Relaxed surfaces of Ba12Ag6Sn (Im-3)

Miller indices refer to the conventional cell with roughly a = 11.8 Å. A slab's termination, or an adsorbate's site, needn't be the most stable one. Unless it was free, the lattice is the bulk crystal's, which may come from another functional.

A (100) slab (12 Ag, 24 Ba and 2 Sn atoms), relaxed in r2SCAN+rVV10:
38
Lattice="11.5483 0 0 0 11.5483 0 0 0 26.3375" pbc="T T F"
Ba 0 2.014 8.093
Ba 0 9.534 8.093
Ba 2.63 5.774 8.278
Ba 8.918 5.774 8.278
Ag 5.774 0 8.772
Ag 0 4.394 10.125
Ag 0 7.155 10.125
Ba 3.734 2.33 10.168
Ba 7.814 2.33 10.168
Ba 3.734 9.218 10.168
Ba 7.814 9.218 10.168
Sn 5.774 5.774 10.42
Ag 1.392 0 10.528
Ag 10.157 0 10.528
Ag 5.774 0 11.611
Ba 2.41 5.774 12.369
Ba 9.138 5.774 12.369
Ba 0 2.229 12.65
Ba 0 9.32 12.65
Ba 5.774 3.545 13.688
Ba 5.774 8.003 13.688
Ba 3.364 0 13.968
Ba 8.184 0 13.968
Ag 0 5.774 14.726
Ag 4.383 5.774 15.81
Ag 7.166 5.774 15.81
Sn 0 0 15.917
Ag 5.774 1.381 16.213
Ba 2.04 3.444 16.17
Ba 9.508 3.444 16.17
Ba 2.04 8.104 16.17
Ba 9.508 8.104 16.17
Ag 5.774 10.168 16.213
Ag 0 5.774 17.566
Ba 3.144 0 18.06
Ba 8.405 0 18.06
Ba 5.774 3.76 18.245
Ba 5.774 7.788 18.245

A (211) slab (18 Ag, 36 Ba and 3 Sn atoms), relaxed in r2SCAN+rVV10:
57
Lattice="10.0011 0 0 0 16.3318 0 0 0 30.8373" pbc="T T F"
Ba 6.988 9.436 7.977
Ba 0.195 6.512 8.196
Ba 2.197 10.701 8.797
Ag 8.892 11.724 9.155
Ba 4.371 6.566 9.652
Ag 0.861 3.753 9.939
Ba 7.515 3.504 10.054
Ag 7.751 7.056 10.284
Ba 3.652 2.078 10.378
Ba 9.74 14.451 10.734
Ba 5.832 12.691 10.878
Ag 6.075 9.207 11.229
Sn 6.641 0.133 11.292
Ba 9.319 9.787 11.708
Ag 2.298 12.159 11.772
Ba 0.714 5.854 12.397
Ag 4.106 5.066 12.457
Ba 9.8 1.596 12.708
Ba 3.517 15.341 12.911
Ba 3.279 9.083 12.979
Ba 6.859 6.66 13.513
Ag 2.527 3.121 13.578
Ba 5.905 2.484 13.945
Ag 4.122 12.193 13.943
Ba 7.434 14.82 14.366
Ba 0.758 12.031 14.792
Ag 0.787 15.361 14.761
Ba 6.805 10.535 15.046
Sn 0 8.166 15.419
Ba 3.196 5.797 15.792
Ba 9.243 4.301 16.045
Ag 9.214 0.971 16.077
Ba 2.567 1.512 16.472
Ag 5.879 4.138 16.895
Ba 4.096 13.848 16.892
Ba 3.143 9.672 17.325
Ag 7.474 13.211 17.26
Ba 6.485 0.991 17.926
Ba 6.722 7.249 17.858
Ba 0.201 14.736 18.129
Ba 9.287 10.478 18.441
Ag 5.895 11.265 18.38
Ag 7.703 4.172 19.066
Ba 0.682 6.544 19.13
Sn 3.36 16.199 19.546
Ag 3.926 7.125 19.609
Ba 4.169 3.64 19.96
Ba 0.261 1.881 20.103
Ba 6.349 14.254 20.459
Ag 2.251 9.276 20.553
Ba 2.486 12.827 20.784
Ag 9.14 12.579 20.898
Ba 5.63 9.766 21.185
Ag 1.109 4.608 21.683
Ba 7.804 5.63 22.04
Ba 9.806 9.82 22.641
Ba 3.013 6.896 22.86

A (110) slab (24 Ag, 48 Ba and 4 Sn atoms), relaxed in r2SCAN+rVV10:
76
Lattice="10.0011 0 0 -3.3337 18.8583 0 0 0 32.1318" pbc="T T F"
Sn 0.172 0.134 8.709
Ba 6.566 11.716 8.803
Ba 3.053 2.129 8.881
Ba 9.065 3.515 8.975
Ag -0.799 13.438 9.014
Ba -0.348 16.81 8.989
Ag 5.681 4.067 9.061
Ba 6.567 7.314 9.229
Ba 2.477 13.175 9.275
Ba 6.851 0.249 10.137
Ba 2.49 6.205 10.2
Ba 0.068 9.685 10.197
Ba 5.833 15.857 10.169
Ag -0.907 6.301 11.041
Ag 2.27 15.899 11.052
Ba 4.152 9.981 11.844
Ba 0.886 0.669 11.942
Ag 7.532 10.714 11.93
Ag 5.882 12.997 11.877
Ag 4.393 1.35 12.084
Ag 2.779 3.619 12.106
Ba -0.704 13.675 12.208
Ba 6.095 4.28 12.252
Ag 0.808 7.618 12.862
Ag 4.002 17.008 12.95
Ba 7.452 7.878 13.635
Ba 3.177 13.771 13.608
Ba 0.691 17.315 13.641
Ba -0.048 4.378 13.679
Ba 7.405 1.058 14.548
Ba 3.503 6.638 14.545
Ba 0.736 10.493 14.538
Ba 6.763 16.047 14.542
Ag 4.145 10.014 15.093
Ba 6.852 11.921 15.124
Ag 0.858 0.592 15.16
Ba 3.588 2.531 15.243
Sn -0.055 14.127 16.037
Sn 6.722 4.731 16.095
Ba 3.079 16.327 16.889
Ba -0.185 6.937 17.008
Ag 2.523 8.844 17.038
Ag 5.81 18.266 16.972
Ba -0.096 2.812 17.589
Ba 5.931 8.366 17.594
Ba 3.165 12.22 17.587
Ba -0.738 17.8 17.583
Ba 5.977 1.544 18.491
Ba 3.491 5.087 18.524
Ba -0.785 10.98 18.497
Ba 6.715 14.48 18.453
Ag 2.665 1.851 19.182
Ag 5.859 11.241 19.27
Ba 7.371 5.183 19.924
Ba 0.572 14.578 19.88
Ag 3.888 15.239 20.026
Ag 2.274 17.509 20.048
Ag -0.864 8.145 20.202
Ba 5.781 18.189 20.19
Ag 0.785 5.861 20.255
Ba 2.516 8.877 20.288
Ag 4.397 2.96 21.08
Ag 7.574 12.557 21.09
Ba 6.6 9.174 21.935
Ba 4.177 12.653 21.932
Ba 0.834 3.002 21.963
Ba -0.184 18.609 21.995
Ba 4.19 5.684 22.857
Ba 0.1 11.545 22.902
Ba 7.015 2.049 23.143
Ag 7.467 5.42 23.118
Ag 0.987 14.792 23.071
Ba -2.398 15.343 23.156
Ba 0.102 7.142 23.329
Ba 3.615 16.729 23.25
Sn 6.496 18.724 23.423

A (321) slab (24 Ag, 48 Ba and 4 Sn atoms), relaxed in r2SCAN+rVV10 with the first 34 atoms held:
76
Lattice="10.0011 0 0 -3.3337 24.9472 0 0 0 27.1682" pbc="T T F"
Ag -0.808 24.92 11.246
Ag 7.475 11.367 11.62
Ba 4.077 21.396 11.626
Ag -2.526 20.681 11.667
Ba 5.924 0.366 11.845
Ba 2.59 3.211 11.822
Ba 6.508 4.709 11.915
Sn 3.334 7.128 12.041
Ba 0.16 9.546 12.166
Ba 0.743 13.89 12.237
Ba 4.077 11.044 12.259
Ag 5.859 18.522 12.415
Ag 9.193 2.889 12.462
Ba -0.743 17.807 12.456
Ag 4.142 14.283 12.836
Ba 0.16 22.065 12.97
Ba 6.508 24.483 13.095
Ba 0.16 5.81 14.073
Ba 6.508 8.228 14.198
Ag 2.526 16.01 14.332
Ag 0.808 2.457 14.706
Ba 7.411 12.486 14.713
Ag 0.808 11.771 14.753
Ba 5.924 16.403 14.931
Ba 2.59 19.249 14.909
Ba 6.508 20.747 15.002
Sn 3.334 23.165 15.127
Ba 3.493 0.637 15.253
Ba 7.411 2.135 15.346
Ba 4.077 4.98 15.324
Ba 2.59 8.897 15.542
Ag -0.808 9.612 15.501
Ag -0.808 18.926 15.548
Ag 7.475 5.373 15.922
Ba 3.431 23.296 7.778
Ba 3.352 0.963 8.155
Ba 2.842 9.777 8.475
Ba -1.082 12.574 8.484
Ba 3.994 5.497 8.627
Ba 3.081 14.174 8.69
Ag 4.325 20.177 8.66
Ag 7.23 5.048 8.774
Ag -0.319 9.327 8.898
Ba 0.929 19.647 8.873
Ba 6.939 18.138 9.058
Ba -2.439 22.617 9.154
Ba 9.059 2.023 9.272
Ag 5.676 2.747 9.437
Ag 5.617 11.801 9.432
Sn -0.024 16 9.444
Ba 0.232 6.18 9.902
Ba 6.636 8.517 9.867
Ag 0.949 23.039 9.859
Ba 6.785 14.669 11.07
Ba 3.153 17.217 11.194
Ba 3.514 13.076 15.975
Ba -0.117 15.624 16.099
Ag 5.719 7.254 17.309
Ba 0.031 21.776 17.301
Ba 6.435 24.113 17.266
Ag 4.325 2.599 17.732
Sn 6.692 14.293 17.724
Ag 1.051 18.492 17.736
Ba 0.942 3.323 17.896
Ba -0.894 7.676 18.014
Ba -0.271 12.155 18.11
Ba 5.739 10.646 18.295
Ag 6.987 20.966 18.27
Ag 2.771 0.298 18.394
Ag 2.342 10.116 18.508
Ba 3.586 16.12 18.479
Ba 2.673 24.796 18.542
Ba -2.252 17.719 18.684
Ba 3.826 20.516 18.693
Ba 6.649 4.382 19.013
Ba 3.236 6.997 19.39

A (110) slab (12 Ag, 24 Ba and 2 Sn atoms), relaxed in r2SCAN+rVV10 with the first 15 atoms held:
38
Lattice="10.0011 0 0 -3.3337 9.4292 0 0 0 31.2215" pbc="T T F"
Ba 4.077 4.189 12.178
Ag -0.808 7.643 12.973
Ba 0.16 4.381 13.667
Ba 2.59 7.818 13.667
Ba 2.59 1.085 14.577
Ba 6.508 6.625 14.577
Ag 9.193 0.571 15.076
Ba 6.508 2.47 15.156
Sn 3.334 4.715 16.066
Ba 0.16 6.959 16.976
Ag -2.526 8.858 17.056
Ba 0.16 2.804 17.554
Ba 4.077 8.344 17.554
Ba 4.077 1.611 18.465
Ba 6.508 5.048 18.465
Sn 9.824 0.125 8.676
Ba 6.967 2.145 8.787
Ag 4.288 4.04 8.99
Ba 0.917 3.517 9.103
Ba 3.657 7.392 9.103
Ba 3.152 0.233 10.148
Ba 7.498 6.38 10.148
Ag 0.943 6.405 11.066
Ba 9.17 0.588 11.914
Ag 5.745 1.276 11.985
Ag 7.38 3.588 11.985
Ag 7.485 1.779 19.212
Ba 2.638 5.206 19.905
Ag -0.763 5.889 20.16
Ag 0.861 8.186 20.16
Ba -2.531 8.862 20.273
Ag 5.745 3.01 21.03
Ba -0.832 3.168 21.903
Ba 3.403 9.158 21.903
Ba 3.235 2.083 22.879
Ba 5.782 5.685 22.879
Ag 2.467 5.328 23.116
Ba -0.122 7.158 23.271

A (332) slab (30 Ag, 60 Ba and 5 Sn atoms), relaxed in r2SCAN+rVV10 with the first 34 atoms held:
95
Lattice="16.3318 0 0 0 19.1507 0 0 0 27.8797" pbc="T T F"
Ba 5.767 12.742 11.734
Ba 7.256 8.621 11.87
Ag 9.156 2.163 12.029
Ba 12.444 2.129 12.101
Ba 10.565 6.083 12.319
Ag 4.083 9.971 12.29
Ba 6.677 4.53 12.593
Ag 13.238 8.283 12.588
Ba 1.489 17.188 12.824
Sn 0 1.741 12.924
Ba 14.843 5.444 13.024
Ag 3.093 14.35 13.26
Ba 9.654 18.103 13.255
Ba 5.767 16.55 13.53
Ag 12.249 12.662 13.559
Ba 3.887 1.353 13.748
Ag 7.176 1.319 13.819
Ba 9.076 14.011 13.979
Ba 10.565 9.891 14.114
Ba 13.933 17.965 14.197
Ba 15.421 13.844 14.332
Ag 0.99 7.386 14.491
Ba 4.278 7.352 14.563
Ba 2.399 11.306 14.781
Ag 12.249 15.194 14.752
Ba 14.843 9.753 15.056
Ag 5.073 13.506 15.051
Ba 9.654 3.261 15.286
Sn 8.166 6.964 15.386
Ba 6.677 10.667 15.487
Ag 11.259 0.422 15.722
Ba 1.489 4.175 15.717
Ba 13.933 2.622 15.992
Ag 4.083 17.885 16.021
Ba 15.298 13.689 7.94
Ba 1.301 7.078 7.962
Ba 9.293 8.22 8.268
Ag 2.578 3.816 8.63
Ba 5.435 5.687 8.614
Sn 0.071 10.392 8.653
Ba 3.77 10.197 8.763
Ag 12.583 1.817 8.894
Ba 9.616 3.508 9.002
Ba 10.352 18.119 9.055
Ag 7.02 10.515 9.221
Ba 13.66 7.769 9.251
Ba 15.557 3.345 9.383
Ba 4.658 15.779 9.451
Ag 1.133 16.236 9.573
Ba 2.341 0.62 9.78
Ba 14.721 18.316 9.928
Ag 12.618 4.63 9.999
Ba 9.591 12.383 10.006
Ag 4.657 2.894 10.394
Ba 6.732 0.302 10.591
Sn 8.164 15.789 10.829
Ag 4.051 7.501 10.944
Ag 10.991 9.198 10.904
Ba 1.519 12.936 10.851
Ba 13.859 11.323 11.064
Ag 15.361 15.204 11.124
Ba 12.068 15.251 11.418
Ba 0.877 8.816 11.636
Ba 2.346 4.762 11.737
Ba 12.039 6.751 16.118
Ag 15.307 6.391 16.327
Ba 0.86 0.012 16.462
Ba 5.843 4.006 16.55
Ba 2.394 15.125 16.549
Ba 7.212 0.055 16.782
Ba 12.422 12.56 16.861
Ag 9.09 12.381 16.976
Ag 3.874 1.344 17.131
Ba 10.76 16.549 17.285
Sn 16.273 12.036 17.491
Ag 13.546 18.679 17.461
Ba 6.683 14.686 17.647
Ba 1.373 8.307 17.718
Ag 3.521 5.855 17.824
Ag 11.812 4.224 18.127
Ba 14.921 15.436 18.212
Ba 9.738 9.486 18.431
Ba 5.791 8.121 18.497
Ag 6.905 11.406 18.633
Ba 8.884 5.352 18.913
Ba 3.307 12.028 18.883
Ba 11.058 1.228 19.041
Ag 1.137 17.175 19.069
Ba 14.151 9.643 19.222
Ba 14.766 5.107 19.363
Ag 11.861 6.882 19.354
Ba 4.157 18.061 19.459
Ag 5.583 5.048 19.634
Ba 2.796 3.175 19.691
Ba 15.352 0.362 20.135

A (431) slab (30 Ag, 60 Ba and 5 Sn atoms), relaxed in r2SCAN+rVV10 with the first 38 atoms held:
95
Lattice="10.0011 0 0 3.3337 33.9973 0 0 0 27.8459" pbc="T T F"
Ba 5.924 26.288 11.908
Ag 12.527 27.004 11.933
Ag 10.809 22.744 11.967
Ba 9.258 33.819 11.981
Ba 2.59 2.657 12.217
Ba 6.508 4.141 12.446
Ba 6.827 14.194 12.43
Ag 9.193 2.278 12.825
Sn 3.334 6.538 12.791
Ag 7.475 10.798 12.756
Ba 3.174 16.591 12.774
Ba 6.827 30.482 12.807
Ba 10.161 8.935 13.135
Ba 13.175 32.879 13.151
Ba 4.077 10.419 13.364
Ba 10.744 13.254 13.6
Ag 7.475 20.069 13.648
Ag 9.193 24.329 13.614
Ba 4.077 20.785 13.673
Ag 4.142 13.591 14.232
Ba 9.258 17.135 14.173
Ag 5.859 17.851 14.197
Ba 2.59 24.666 14.246
Ba 9.258 27.501 14.482
Ba 10.161 5.041 14.694
Ba 3.174 28.985 14.711
Ag 0.808 1.644 15.021
Ba 6.508 7.438 15.039
Ba 10.161 21.329 15.072
Ag 5.859 27.123 15.09
Sn 10.001 31.382 15.055
Ba 6.508 23.726 15.416
Ba 6.827 33.779 15.4
Ba 7.411 1.265 15.629
Ba 4.077 4.101 15.865
Ag 10.809 10.916 15.913
Ba 7.411 11.632 15.938
Ag 2.526 15.176 15.879
Ba 10.101 32.632 7.804
Ag 11.094 29.517 8.249
Ba 3.243 0.861 8.369
Ba 7.749 28.89 8.526
Ba 3.411 27.325 8.668
Ba 4.168 31.505 9.073
Ag 7.236 4.782 9.347
Ba 4.007 5.215 9.251
Ba 2.855 9.486 9.466
Ba 9.101 1.821 9.602
Ag 5.725 2.369 9.729
Ba 8.921 12.247 9.725
Ag 9.694 9.003 9.849
Ag 7.641 31.873 9.806
Ba 3.076 13.801 10.039
Ba 3.41 23.028 10.001
Ba 9.94 25.637 10.496
Ba 10.253 5.8 10.581
Ag 5.625 11.427 10.617
Ag 4.283 19.804 10.594
Ba 6.643 8.119 10.75
Ba 6.939 17.793 10.8
Ba 10.88 19.333 10.841
Sn 9.996 15.608 11.014
Ba 7.526 22.205 11.261
Ag 4.074 29.276 11.412
Ba 10.703 29.97 11.436
Ag 5.896 33.46 11.367
Ba 2.64 7.984 16.422
Ag 9.304 8.635 16.4
Ag 7.398 4.506 16.475
Ba 5.849 15.595 16.699
Sn 3.334 22.294 16.843
Ba 2.441 18.583 17.018
Ba 6.391 20.123 17.044
Ba 6.706 29.807 17.087
Ag 9.047 18.108 17.245
Ag 7.712 26.486 17.233
Ba 13.094 32.126 17.264
Ba 3.5 12.313 17.475
Ba 10.251 24.098 17.835
Ba 9.68 14.802 17.979
Ag 3.655 28.912 17.984
Ag 4.302 1.53 18.073
Ag 5.706 6.195 18.065
Ba 4.411 25.657 18.123
Ba 0.927 2.159 18.274
Ba 10.491 28.434 18.37
Ag 6.103 33.147 18.496
Ba 9.341 32.714 18.608
Ba 9.119 6.48 18.767
Sn 6.82 12.813 18.963
Ba 9.678 10.772 19.199
Ba 5.657 9.405 19.432
Ba 6.678 3.149 19.471
Ag 2.269 8.738 19.541
Ba 3.213 5.568 20.052

A (110) slab (12 Ag, 24 Ba and 2 Sn atoms), relaxed in r2SCAN+rVV10 with the first 17 atoms held:
38
Lattice="10.0011 0 0 -3.3337 9.4292 0 0 0 31.2215" pbc="T T F"
Ba 2.59 1.085 12.178
Ba 6.508 6.625 12.178
Ag 9.193 0.571 12.677
Ba 6.508 2.47 12.757
Sn 3.334 4.715 13.667
Ba 0.16 6.959 14.577
Ag -2.526 8.858 14.657
Ba 0.16 2.804 15.156
Ba 4.077 8.344 15.156
Ba 4.077 1.611 16.066
Ba 6.508 5.048 16.066
Ag 7.475 1.786 16.76
Ba 2.59 5.24 17.554
Ag -0.808 5.929 17.75
Ag 0.808 8.215 17.75
Ba -2.59 8.904 17.946
Ag 5.859 2.929 18.74
Ba -1.991 5.86 7.825
Ba 0.479 9.353 7.825
Ag 1.173 6.243 8.803
Ba 8.981 0.722 9.27
Ba 3.912 4.306 9.482
Ag 5.566 1.445 9.898
Ag 7.161 3.7 9.898
Ag -0.688 7.559 10.502
Ba 0.151 4.365 11.356
Ba 2.602 7.832 11.356
Ba -0.707 3.131 19.387
Ba 3.48 9.052 19.387
Ba 3.21 1.924 20.224
Ba 5.924 5.762 20.224
Ag 2.426 5.357 20.961
Ba -0.295 7.28 21.243
Sn 9.867 0.094 21.507
Ba 6.847 2.231 22.636
Ag 4.16 4.13 22.659
Ba 1.091 2.933 23.356
Ba 4.266 7.423 23.356

A (510) slab (30 Ag, 60 Ba and 5 Sn atoms), relaxed in r2SCAN+rVV10 with the first 37 atoms held:
95
Lattice="11.5483 0 0 -5.7742 29.4425 0 0 0 27.6571" pbc="T T F"
Ba 0 0.649 12.029
Ba 3.392 11.124 11.977
Ba 8.156 11.124 11.977
Ag 5.774 13.349 12.422
Ba 0 24.123 12.43
Ag 5.774 20.658 12.456
Ba -3.669 26.512 12.626
Ba 3.669 26.512 12.626
Ag -1.4 14.721 12.696
Ag 1.4 14.721 12.696
Ba 3.669 2.93 12.767
Ba 7.879 2.93 12.767
Ag 5.774 8.785 12.936
Ba 0 5.32 12.963
Ag 5.774 16.094 12.971
Ba -3.392 18.319 13.416
Ba 3.392 18.319 13.416
Ba 0 28.794 13.364
Sn 0 20.383 13.829
Ba -3.392 22.448 14.241
Ba 3.392 22.448 14.241
Ba 0 11.973 14.293
Ag 0 2.539 14.721
Ba 5.774 6.004 14.694
Ag 5.774 24.673 14.686
Ba 2.105 8.394 14.89
Ba 9.443 8.394 14.89
Ba 3.669 14.254 15.032
Ba 7.879 14.254 15.032
Ag -1.4 26.045 14.961
Ag 1.4 26.045 14.961
Ba 0 16.644 15.228
Ag 5.774 20.109 15.201
Ag 5.774 27.418 15.235
Ba 5.774 10.675 15.629
Ba 2.382 0.201 15.681
Ba 9.167 0.201 15.681
Ag 0 26.736 7.85
Ba 0 1.241 8.083
Ag 4.41 22.125 8.166
Ag 7.139 22.125 8.166
Ba 3.739 3.81 8.274
Ba 7.809 3.81 8.274
Ba -3.054 25.21 8.292
Ba 3.054 25.21 8.292
Ba 0 6.451 9.011
Ag 0 24.068 9.234
Ba 5.774 19.237 9.528
Ba -2.212 29.058 9.546
Ba 2.212 29.058 9.546
Sn 5.774 27.331 9.605
Ag 5.774 9.519 10.188
Ba 0 12.469 10.248
Ag 5.774 1.976 10.317
Ag 1.386 3.562 10.339
Ag 10.163 3.562 10.339
Ba -2.081 21.293 10.41
Ba 2.081 21.293 10.41
Ba 3.681 15.141 10.456
Ba 7.867 15.141 10.456
Ag 0 26.675 10.544
Ba 5.774 23.478 10.83
Ag 5.774 4.725 10.88
Ba 3.483 7.122 11.031
Ba 8.065 7.122 11.031
Ba 0 17.449 11.136
Sn 0 9.047 11.736
Sn 5.774 2.301 15.92
Ba 2.303 4.168 16.626
Ba 9.246 4.168 16.626
Ba 0 23.402 16.591
Ag 0 6.537 16.763
Ba 5.774 17.225 16.816
Ba -2.098 19.699 17.093
Ba 2.098 19.699 17.093
Ag 0 14.008 17.171
Ba -3.675 25.672 17.208
Ba 3.675 25.672 17.208
Ag 0 9.254 17.335
Ag 4.385 7.897 17.355
Ag 7.163 7.897 17.355
Ba 0 28.351 17.422
Ag 0 1.789 17.472
Ba 5.774 21.85 17.89
Ba 2.275 11.512 17.978
Ba 9.273 11.512 17.978
Sn 5.774 13.509 18.029
Ag 0 17.401 18.395
Ba 5.774 4.944 18.64
Ba -2.637 15.404 19.074
Ba 2.637 15.404 19.074
Ba 2.041 7.445 19.402
Ba 9.508 7.445 19.402
Ba 5.774 10.148 19.651
Ag 0 13.321 19.846

A (332) slab (30 Ag, 60 Ba and 5 Sn atoms), relaxed in r2SCAN+rVV10 with the first 36 atoms held:
95
Lattice="16.3318 0 0 0 19.1507 0 0 0 28.3107" pbc="T T F"
Ba 7.256 8.621 11.87
Ag 9.156 2.163 12.029
Ba 12.444 2.129 12.101
Ba 10.565 6.083 12.319
Ag 4.083 9.971 12.29
Ba 6.677 4.53 12.593
Ag 13.238 8.283 12.588
Ba 1.489 17.188 12.824
Sn 0 1.741 12.924
Ba 14.843 5.444 13.024
Ag 3.093 14.35 13.26
Ba 9.654 18.103 13.255
Ba 5.767 16.55 13.53
Ag 12.249 12.662 13.559
Ba 3.887 1.353 13.748
Ag 7.176 1.319 13.819
Ba 9.076 14.011 13.979
Ba 10.565 9.891 14.114
Ba 13.933 17.965 14.197
Ba 15.421 13.844 14.332
Ag 0.99 7.386 14.491
Ba 4.278 7.352 14.563
Ba 2.399 11.306 14.781
Ag 12.249 15.194 14.752
Ba 14.843 9.753 15.056
Ag 5.073 13.506 15.051
Ba 9.654 3.261 15.286
Sn 8.166 6.964 15.386
Ba 6.677 10.667 15.487
Ag 11.259 0.422 15.722
Ba 1.489 4.175 15.717
Ba 13.933 2.622 15.992
Ag 4.083 17.885 16.021
Ba 12.053 6.576 16.21
Ag 15.342 6.542 16.282
Ba 0.91 0.083 16.441
Ba 1.408 6.766 8.006
Ba 9.222 8.282 8.224
Ba 5.477 5.607 8.611
Ag 2.623 3.75 8.662
Ba 4.082 10.041 8.796
Ag 12.592 1.837 8.879
Ba 9.609 3.549 9.002
Ba 10.325 18.246 9.131
Ba 13.48 7.52 9.291
Ag 7.135 10.61 9.302
Ba 4.821 15.801 9.442
Ba 15.598 3.3 9.467
Ag 1.245 16.478 9.675
Ba 2.401 0.606 9.764
Ba 14.744 18.405 9.91
Ag 12.618 4.534 10.026
Ba 9.615 12.409 10.124
Ag 4.672 2.877 10.449
Ba 6.745 0.34 10.599
Ba 1.452 13.186 10.664
Sn 8.211 15.813 10.829
Ag 4.012 7.46 10.911
Ag 10.965 9.185 10.88
Ba 13.763 11.312 11.022
Ag 15.402 15.501 11.336
Ba 12.084 15.296 11.446
Ba 0.905 8.806 11.597
Ba 2.347 4.732 11.786
Ba 5.793 12.723 11.771
Ba 5.808 3.965 16.546
Ba 2.397 15.136 16.543
Ba 7.243 19.036 16.642
Ag 9.126 12.33 16.939
Ba 12.449 12.573 16.88
Ag 4.026 1.266 17.279
Ba 10.611 16.529 17.405
Ag 13.457 18.667 17.411
Sn 16.299 12.068 17.495
Ba 1.437 8.363 17.705
Ba 6.853 14.749 17.804
Ag 3.485 5.803 17.894
Ba 14.974 15.549 18.187
Ag 11.859 4.084 18.299
Ba 9.759 9.409 18.357
Ba 5.784 8.068 18.526
Ag 6.964 11.364 18.63
Ba 8.911 5.379 18.905
Ba 3.395 12.028 18.852
Ba 10.787 0.994 19.076
Ag 1.177 17.377 19.105
Ba 14.178 9.594 19.179
Ba 14.891 5.161 19.294
Ag 11.914 6.828 19.426
Ba 4.432 17.764 19.5
Sn 8.039 17.784 19.617
Ba 2.688 3.037 19.691
Ag 5.547 4.915 19.668
Ba 15.171 0.472 20.042
Ba 6.823 1.774 20.413

A (411) slab (24 Ag, 48 Ba and 4 Sn atoms), relaxed in r2SCAN+rVV10 with the first 36 atoms held:
76
Lattice="16.3318 0 0 -8.1659 17.3225 0 0 0 29.4927" pbc="T T F"
Ba 2.399 8.738 12.2
Ag 11.259 2.858 12.354
Ba 9.654 13.2 12.413
Ag 7.176 4.841 13.055
Ba 3.887 4.916 13.082
Ag 4.083 1.458 13.344
Ba 5.767 11.913 13.323
Sn 0 5.774 13.385
Ag -4.083 10.09 13.427
Ba 1.489 12.863 13.366
Ba 6.677 16.007 13.405
Ba 2.399 16.958 13.448
Ba 12.444 6.632 13.689
Ag 9.156 6.707 13.715
Ag 5.073 8.691 14.416
Ba -1.489 15.67 14.358
Ba 13.933 2.811 14.571
Ba -0.91 9.439 14.681
Ba 9.076 9.808 14.812
Ba -5.767 16.436 14.922
Ba 9.654 3.577 15.135
Ag 3.093 10.557 15.076
Ag -0.99 12.54 15.777
Ba -4.278 12.615 15.804
Ba 5.767 2.289 16.045
Ag 12.249 0.467 16.149
Ba 1.489 3.24 16.088
Ba 6.677 6.384 16.127
Ag -4.083 9.157 16.066
Sn 8.166 13.473 16.107
Ba 2.399 7.334 16.17
Ba 4.278 14.331 16.411
Ag 0.99 14.406 16.437
Ba -1.489 6.047 17.08
Ag -3.093 16.389 17.138
Ba 5.767 10.51 17.292
Ba -6.796 14.817 8.199
Ba 9.558 0.211 8.891
Ba 14.333 0.042 9.009
Ba 7.374 11.372 9.13
Ag 11.875 2.336 9.714
Ag -5.198 12.454 9.66
Ba 3.5 13.952 10.064
Ba 9.596 4.873 10.531
Ag 6.985 14.342 10.47
Ba -2.136 4.706 10.623
Ba 10.964 9.225 10.579
Ag 4.476 10.692 10.595
Ba -3.765 16.246 10.888
Sn -0.017 15.409 11.148
Ag -7.282 16.208 11.097
Ba -2.213 12.417 11.5
Ag 13.659 1.501 11.702
Ba 6.682 7.948 11.678
Ba 0.928 2.088 11.924
Ba 7.244 1.703 12.034
Ba 9.088 0.222 17.459
Ba 7.238 17.159 17.569
Ag 2.673 0.423 17.791
Ba 1.484 11.299 17.815
Ba 10.379 6.83 17.993
Sn 8.183 3.839 18.345
Ag -0.884 3.039 18.395
Ba 11.931 3.001 18.605
Ag 3.69 8.555 18.897
Ba -2.798 10.022 18.913
Ba -6.03 14.541 18.87
Ag 1.181 4.905 19.023
Ba -1.431 14.374 18.962
Ba 4.666 5.296 19.428
Ag -2.968 6.793 19.833
Ag -3.709 16.912 19.778
Ba 0.792 7.875 20.363
Ba 1.999 1.883 20.484
Ba 6.774 1.713 20.602
Ba -1.369 4.43 21.293
